Relaxed crystal structures

ZrNi2Be (Pnma), relaxed in r2SCAN:
{"group": "Pnma", "cell": {"a": 6.329, "b": 6.449, "c": 4.872}, "sites": [["Zr", "4c", 0.0297, 0.25, 0.6345], ["Ni", "8d", 0.1782, 0.0553, 0.1018], ["Be", "4c", 0.384, 0.25, 0.3652]]}

ZrCuAl2 (Cmcm), relaxed in r2SCAN:
{"group": "Cmcm", "cell": {"a": 4.012, "b": 9.804, "c": 6.591}, "sites": [["Zr", "4c", 0, 0.4278, 0.25], ["Cu", "4c", 0, 0.716, 0.25], ["Al", "8f", 0, 0.1309, 0.0543]]}

ZrCuAl2 (R-3m), relaxed in r2SCAN:
{"group": "R-3m", "cell": {"a": 5.28, "c": 23.871}, "sites": [["Zr", "3a", 0, 0, 0], ["Zr", "6c", 0, 0, 0.1412], ["Cu", "3b", 0, 0, 0.5], ["Cu", "6c", 0, 0, 0.3342], ["Al", "18h", 0.5016, 0.4984, 0.0835]]}

ZrCuAl2 (R-3m), relaxed in PBEsol:
{"group": "R-3m", "cell": {"a": 5.259, "c": 23.738}, "sites": [["Zr", "3a", 0, 0, 0], ["Zr", "6c", 0, 0, 0.1412], ["Cu", "3b", 0, 0, 0.5], ["Cu", "6c", 0, 0, 0.3343], ["Al", "18h", 0.5017, 0.4983, 0.0837]]}
